Relaxed structures from a DFT study of these cases:
- the reaction O-H* + Hf(NMe2)4 → O-Hf(NMe2)3* + HNMe2 (Hf(NMe2)4 = tetrakis(dimethylamido)hafnium) at a full inhibitor layer of bis(dimethylamino)dimethylsilane (bound by SiMe2(NMe2)2 + H* → SiC4H12N* + C2H7N; 1.8 per nm²), less one molecule per cell, on amorphous Al2O3 with 7.2 OH per nm²
- tetrakis(dimethylamido)hafnium adsorbed on a full inhibitor layer of bis(dimethylamino)dimethylsilane (bound by SiMe2(NMe2)2 + H* → SiC4H12N* + C2H7N; 1.8 per nm²), less one molecule per cell, on amorphous Al2O3 with 7.2 OH per nm²
- the reaction O-[C4H12NSi]* + Hf(NMe2)4 → O-Hf(NMe2)3* + [C4H12NSi]NMe2 (Hf(NMe2)4 = tetrakis(dimethylamido)hafnium) at a full inhibitor layer of bis(dimethylamino)dimethylsilane (bound by SiMe2(NMe2)2 + H* → SiC4H12N* + C2H7N; 1.8 per nm²), less one molecule per cell, on amorphous Al2O3 with 7.2 OH per nm²
- the reaction O-[C4H12NSi]* + Hf(NMe2)4 → O-Hf(NMe2)3* + [C4H12NSi]NMe2 (Hf(NMe2)4 = tetrakis(dimethylamido)hafnium) at a full inhibitor layer of bis(dimethylamino)dimethylsilane (bound by SiMe2(NMe2)2 + H* → SiC4H12N* + C2H7N; 1.8 per nm²) on amorphous Al2O3 with 7.2 OH per nm²
- the reaction O-H* + Hf(NMe2)4 → O-Hf(NMe2)3* + HNMe2 (Hf(NMe2)4 = tetrakis(dimethylamido)hafnium) at a full inhibitor layer of bis(dimethylamino)dimethylsilane (bound by SiMe2(NMe2)2 + H* → SiC4H12N* + C2H7N; 1.8 per nm²) on amorphous Al2O3 with 7.2 OH per nm²
- tetrakis(dimethylamido)hafnium adsorbed on a full inhibitor layer of bis(dimethylamino)dimethylsilane (bound by SiMe2(NMe2)2 + H* → SiC4H12N* + C2H7N; 1.8 per nm²) on amorphous Al2O3 with 7.2 OH per nm²

They can include metastable forms and reference structures, such as a clean host or a free molecule. Learned potentials proposed many of the starting structures, and made any amorphous part.

A slab (Al36C6H31HfN3O61), relaxed in r2SCAN+rVV10 with the first 52 atoms held:
138
Lattice="10.3634 0 0 -0.0736 10.699 0 0 0 30" pbc="T T F"
H 0.559 4.656 6
H 9.607 0.713 6.199
H 5.632 10.403 6.731
O 0.467 5.129 6.829
O 9.748 10.666 6.761
H 9.216 6.821 7.071
O 5.081 10.394 7.52
H 5.85 3.325 7.611
H 1.074 0.032 7.696
O 8.667 6.339 7.703
O 9.895 2.857 7.856
O 7.309 9.059 7.923
O 7.394 1.112 8.008
O 5.21 2.731 8.013
O 2.407 3.369 8.13
Al 9.449 4.684 8.081
Al 1.776 5.05 8.104
O 2.843 6.349 8.106
Al 8.641 10.293 8.097
O 1.708 0.529 8.281
Al 1.059 2.227 8.485
Al 5.694 1.061 8.626
O 7.882 4.029 8.639
O 9.609 8.793 8.656
Al 8.473 2.212 8.85
Al 5.698 9.097 8.78
Al 8.071 7.672 8.858
O 3.776 9.044 9.201
Al 3.864 3.176 9.336
O 0.419 4.942 9.326
O 9.387 0.712 9.424
Al 3.141 7.388 9.432
O 4.031 1.361 9.509
O 6.329 7.542 9.528
Al 2.936 10.63 9.5
O 5.972 10.427 9.972
Al 6.879 4.149 10.114
O 0.801 2.328 10.245
O 5.134 4.168 10.174
Al 10.305 8.272 10.16
O 1.593 7.613 10.329
O 9.011 7.104 10.36
O 7.605 2.534 10.503
O 2.728 4.054 10.619
Al 0.226 0.58 10.739
O 4.096 6.629 10.674
Al 0.954 4.024 10.781
O 1.936 10.629 10.955
O 7.274 5.504 11.122
Al 5.875 6.843 11.183
O 9.971 9.604 11.252
Al 4.009 4.947 11.604
Al 5.891 10.119 11.637
Al 8.889 5.93 11.7
O 10.047 4.541 11.947
Al 8.018 1.819 12.089
Al 1.989 7.266 12.081
O 9.743 1.318 12.219
O 6.376 8.45 12.193
O 4.391 10.543 12.473
O 6.883 0.561 12.578
O 2.472 5.647 12.565
O 5.236 5.974 12.622
O 0.271 7.429 12.672
Al 2.561 10.399 12.697
O 4.514 3.571 12.767
Al 10.09 9.129 12.896
O 2.734 8.533 13.056
O 7.645 3.128 13.185
O 2.301 1.43 13.321
O 8.604 5.923 13.508
O 0.883 10.212 13.55
Al 0.398 1.194 13.724
Al 3.489 2.592 13.83
Al 6.015 3.341 13.78
Al 9.651 4.345 13.804
Al 7.064 8.507 13.875
Al 5.357 0.251 14.016
O 8.816 8.616 13.962
O 0.289 2.904 14.348
Al 2.258 5.356 14.311
Al 5.127 6.143 14.327
O 5.075 1.921 14.491
O 0.533 5.491 14.516
Al 9.966 7.032 14.45
H 1.23 3.248 14.662
O 2.616 3.739 14.797
O 6.488 7.148 14.811
O 3.863 10.035 14.842
O 6.613 9.993 14.783
O 9.401 0.906 14.944
O 6.047 4.718 14.917
O 3.49 6.567 14.867
Al 2.843 8.341 14.917
Al 7.64 5.632 15.099
O 1.007 7.981 15.227
O 8.65 4.136 15.357
Al 8.032 10.647 15.669
H 3.82 10.128 15.81
Al 9.168 2.506 15.871
O 8.858 6.746 15.935
H 0.935 7.921 16.198
H 8.571 7.6 16.327
O 7.598 1.562 16.36
O 3.099 8.599 16.652
O 8.417 9.397 16.81
H 6.991 1.778 17.066
H 0.403 5.4 17.214
O 10.128 2.453 17.293
H 2.161 5.502 17.429
H 9.032 9.58 17.523
H 0.22 3.233 17.606
H 5.751 7.705 17.696
H 1.13 10.308 17.843
C 1.197 5.641 17.935
H 5.883 5.994 18.149
N 1.07 7 18.439
C 5.684 7.01 18.536
H 9.316 6.987 18.509
Hf 2.783 8.141 18.477
H 1.975 1.003 18.584
C 1.51 0.032 18.809
H 1.158 4.902 18.754
N 4.386 7.09 19.175
C 10.184 7.193 19.15
H 6.498 7.252 19.235
H 0.595 0.241 19.382
H 10.111 8.219 19.517
N 2.333 9.829 19.514
H 4.433 5.133 19.987
H 10.105 6.525 20.022
C 4.265 6.177 20.292
H 3.365 0.647 20.632
H 3.263 6.231 20.732
C 2.779 10.38 20.771
H 4.988 6.404 21.09
H 3.476 9.699 21.262
H 1.938 10.56 21.456
